Relaxed structures from a DFT study of an adlayer of atomic W on Si-terminated tetragonal WSi2(112)

They can include metastable forms and reference structures, such as a clean host or a free molecule. Learned potentials proposed many of the starting structures, and made any amorphous part.

A slab (Si60W46), relaxed in rev-vdW-DF2 with the first 48 atoms held:
106
Lattice="12.8777 0 0 -3.2607 9.6582 0 0 0 25" pbc="T T F"
Si 3.079 3.092 6
Si 9.518 3.092 6
Si -0.154 6.311 6
Si 6.285 6.311 6
Si 3.051 9.531 6
Si 9.49 9.531 6
Si 5.51 2.3 6.67
Si 11.949 2.3 6.67
Si 2.276 5.519 6.67
Si 8.715 5.519 6.67
Si -0.957 8.739 6.67
Si 5.482 8.739 6.67
W 1.479 1.485 7.322
W 7.918 1.485 7.322
W 4.685 4.705 7.322
W 11.124 4.705 7.322
W 1.451 7.924 7.322
W 7.89 7.924 7.322
Si 3.887 0.671 7.973
Si 10.326 0.671 7.973
Si 0.654 3.89 7.973
Si 7.093 3.89 7.973
Si 3.86 7.109 7.973
Si 10.299 7.109 7.973
Si 3.085 3.098 8.643
Si 9.524 3.098 8.643
Si -0.148 6.317 8.643
Si 6.29 6.317 8.643
Si 3.057 9.537 8.643
Si 9.496 9.537 8.643
W 5.493 2.283 9.294
W 11.932 2.283 9.294
W 2.26 5.503 9.294
W 8.699 5.503 9.294
W -0.973 8.722 9.294
W 5.465 8.722 9.294
Si 1.462 1.468 9.946
Si 7.901 1.468 9.946
Si 4.668 4.688 9.946
Si 11.107 4.688 9.946
Si 1.435 7.907 9.946
Si 7.874 7.907 9.946
Si 3.893 0.676 10.616
Si 10.332 0.676 10.616
Si 0.66 3.896 10.616
Si 7.099 3.896 10.616
Si 3.866 7.115 10.616
Si 10.304 7.115 10.616
W 3.084 3.107 11.295
W 9.5 3.087 11.292
W -0.157 6.298 11.311
W 6.273 6.303 11.296
W 3.051 9.523 11.291
W 9.497 9.528 11.319
Si 5.507 2.295 11.933
Si 11.905 2.273 11.945
Si 8.691 5.49 11.936
Si -0.958 8.71 11.92
Si 2.256 5.506 11.956
Si 5.457 8.705 11.963
Si 1.49 1.51 12.549
Si 7.929 1.476 12.578
Si 4.681 4.704 12.608
Si 11.111 4.672 12.611
Si 1.437 7.935 12.58
Si 7.875 7.909 12.597
W 3.92 0.688 13.163
W 0.63 3.901 13.201
W 10.311 7.097 13.211
W 10.329 0.666 13.27
W 7.103 3.879 13.286
W 3.847 7.108 13.299
Si 3.004 3.078 13.895
Si 6.327 6.301 13.936
Si 3.099 9.513 13.913
Si 9.433 9.503 13.918
Si 9.556 3.078 13.974
Si -0.2 6.329 13.954
Si -0.982 9.074 14.55
Si 8.751 5.452 14.618
Si 11.944 2.186 14.668
Si 5.54 2.278 14.689
Si 2.305 5.478 14.67
Si 5.429 8.599 14.809
W 8.011 1.43 15.15
W 4.782 4.769 15.232
W 7.982 7.873 15.188
W 1.345 8.112 15.174
W 11.192 4.655 15.277
W 1.153 3.241 15.806
W 3.277 1.496 15.874
W -2.238 7.189 15.874
W 0.598 0.362 16.235
W 10.374 0.5 16.191
W 7.087 3.817 16.208
W 3.581 7.128 16.284
W 5.915 0.44 16.534
W 0.54 5.944 16.474
W 6.203 6.635 16.6
W 9.588 3.114 16.698
W 8.681 5.696 17.045
W -0.34 8.641 17.015
W 2.863 4.619 17.116
W 12.012 2.292 17.19
W 4.899 2.86 17.29
W 4.875 9.18 17.292

A slab (Si60W48), relaxed in rev-vdW-DF2 with the first 48 atoms held:
108
Lattice="12.8777 0 0 -3.2607 9.6582 0 0 0 25" pbc="T T F"
Si 3.079 3.092 6
Si 9.518 3.092 6
Si -0.154 6.311 6
Si 6.285 6.311 6
Si 3.051 9.531 6
Si 9.49 9.531 6
Si 5.51 2.3 6.67
Si 11.949 2.3 6.67
Si 2.276 5.519 6.67
Si 8.715 5.519 6.67
Si -0.957 8.739 6.67
Si 5.482 8.739 6.67
W 1.479 1.485 7.322
W 7.918 1.485 7.322
W 4.685 4.705 7.322
W 11.124 4.705 7.322
W 1.451 7.924 7.322
W 7.89 7.924 7.322
Si 3.887 0.671 7.973
Si 10.326 0.671 7.973
Si 0.654 3.89 7.973
Si 7.093 3.89 7.973
Si 3.86 7.109 7.973
Si 10.299 7.109 7.973
Si 3.085 3.098 8.643
Si 9.524 3.098 8.643
Si -0.148 6.317 8.643
Si 6.29 6.317 8.643
Si 3.057 9.537 8.643
Si 9.496 9.537 8.643
W 5.493 2.283 9.294
W 11.932 2.283 9.294
W 2.26 5.503 9.294
W 8.699 5.503 9.294
W -0.973 8.722 9.294
W 5.465 8.722 9.294
Si 1.462 1.468 9.946
Si 7.901 1.468 9.946
Si 4.668 4.688 9.946
Si 11.107 4.688 9.946
Si 1.435 7.907 9.946
Si 7.874 7.907 9.946
Si 3.893 0.676 10.616
Si 10.332 0.676 10.616
Si 0.66 3.896 10.616
Si 7.099 3.896 10.616
Si 3.866 7.115 10.616
Si 10.304 7.115 10.616
W 3.071 3.085 11.297
W 9.51 3.085 11.298
W -0.162 6.304 11.297
W 6.277 6.304 11.298
W 3.044 9.523 11.297
W 9.482 9.524 11.298
Si 5.489 2.28 11.937
Si 11.929 2.281 11.937
Si 2.256 5.5 11.937
Si 8.695 5.5 11.937
Si -0.977 8.72 11.937
Si 5.462 8.719 11.936
Si 1.471 1.478 12.591
Si 7.91 1.477 12.59
Si 4.677 4.696 12.591
Si 11.116 4.697 12.589
Si 1.444 7.917 12.591
Si 7.883 7.916 12.59
W 3.897 0.682 13.236
W 10.337 0.682 13.235
W 0.665 3.902 13.237
W 7.103 3.901 13.235
W 3.87 7.12 13.235
W 10.309 7.121 13.236
Si 3.088 3.097 13.955
Si 9.524 3.099 13.954
Si -0.146 6.318 13.953
Si 6.291 6.317 13.956
Si 3.06 9.536 13.955
Si 9.496 9.537 13.955
Si 5.533 2.322 14.655
Si 11.965 2.332 14.657
Si 2.298 5.544 14.659
Si 8.735 5.549 14.652
Si -0.939 8.768 14.66
Si 5.505 8.765 14.652
W 1.479 1.499 15.203
W 7.925 1.493 15.203
W 4.69 4.713 15.203
W 11.125 4.719 15.201
W 1.455 7.937 15.202
W 7.894 7.933 15.205
W 3.951 0.744 16.016
W 10.399 0.736 16.014
W 0.718 3.962 16.019
W 7.165 3.956 16.01
W 3.927 7.181 16.012
W 10.367 7.178 16.017
W 3.189 3.211 16.671
W 9.649 3.195 16.668
W -0.032 6.424 16.669
W 6.403 6.42 16.673
W 9.619 9.634 16.67
W 3.162 9.65 16.67
W 5.606 2.407 17.285
W 12.07 2.377 17.29
W 2.384 5.62 17.291
W 8.825 5.603 17.282
W -0.838 8.825 17.294
W 5.581 8.835 17.28

A slab (Si60W48), relaxed in rev-vdW-DF2 with the first 48 atoms held:
108
Lattice="12.8777 0 0 -3.2607 9.6582 0 0 0 25" pbc="T T F"
Si 3.079 3.092 6
Si 9.518 3.092 6
Si -0.154 6.311 6
Si 6.285 6.311 6
Si 3.051 9.531 6
Si 9.49 9.531 6
Si 5.51 2.3 6.67
Si 11.949 2.3 6.67
Si 2.276 5.519 6.67
Si 8.715 5.519 6.67
Si -0.957 8.739 6.67
Si 5.482 8.739 6.67
W 1.479 1.485 7.322
W 7.918 1.485 7.322
W 4.685 4.705 7.322
W 11.124 4.705 7.322
W 1.451 7.924 7.322
W 7.89 7.924 7.322
Si 3.887 0.671 7.973
Si 10.326 0.671 7.973
Si 0.654 3.89 7.973
Si 7.093 3.89 7.973
Si 3.86 7.109 7.973
Si 10.299 7.109 7.973
Si 3.085 3.098 8.643
Si 9.524 3.098 8.643
Si -0.148 6.317 8.643
Si 6.29 6.317 8.643
Si 3.057 9.537 8.643
Si 9.496 9.537 8.643
W 5.493 2.283 9.294
W 11.932 2.283 9.294
W 2.26 5.503 9.294
W 8.699 5.503 9.294
W -0.973 8.722 9.294
W 5.465 8.722 9.294
Si 1.462 1.468 9.946
Si 7.901 1.468 9.946
Si 4.668 4.688 9.946
Si 11.107 4.688 9.946
Si 1.435 7.907 9.946
Si 7.874 7.907 9.946
Si 3.893 0.676 10.616
Si 10.332 0.676 10.616
Si 0.66 3.896 10.616
Si 7.099 3.896 10.616
Si 3.866 7.115 10.616
Si 10.304 7.115 10.616
W 3.071 3.085 11.297
W 9.511 3.085 11.298
W -0.162 6.304 11.297
W 6.277 6.304 11.298
W 3.044 9.524 11.298
W 9.483 9.523 11.298
Si 5.489 2.28 11.937
Si 11.928 2.281 11.936
Si 2.256 5.5 11.936
Si 8.695 5.5 11.937
Si -0.977 8.719 11.937
Si 5.462 8.719 11.937
Si 1.472 1.478 12.591
Si 7.91 1.478 12.59
Si 4.677 4.697 12.59
Si 11.116 4.697 12.59
Si 1.444 7.916 12.59
Si 7.883 7.916 12.591
W 3.897 0.682 13.235
W 10.337 0.682 13.235
W 0.664 3.901 13.236
W 7.103 3.901 13.235
W 3.87 7.121 13.235
W 10.309 7.121 13.235
Si 3.085 3.099 13.954
Si 9.525 3.098 13.955
Si -0.147 6.318 13.954
Si 6.291 6.318 13.955
Si 3.059 9.538 13.953
Si 9.497 9.537 13.954
Si 5.53 2.327 14.656
Si 11.969 2.327 14.654
Si 2.296 5.547 14.655
Si 8.737 5.546 14.656
Si -0.936 8.765 14.656
Si 5.503 8.766 14.655
W 1.482 1.497 15.203
W 7.92 1.496 15.203
W 4.686 4.716 15.203
W 11.127 4.716 15.202
W 1.455 7.936 15.201
W 7.893 7.935 15.203
W 3.955 0.741 16.014
W 10.393 0.741 16.013
W 0.721 3.96 16.014
W 7.159 3.962 16.014
W 3.926 7.181 16.013
W 10.365 7.179 16.015
W 3.199 3.204 16.671
W 9.635 3.205 16.669
W -0.035 6.425 16.667
W 6.403 6.424 16.671
W 3.168 9.645 16.671
W 9.61 9.642 16.67
W 5.617 2.395 17.287
W 12.054 2.393 17.285
W 2.384 5.612 17.285
W 8.821 5.614 17.287
W -0.849 8.833 17.287
W 5.589 8.832 17.285
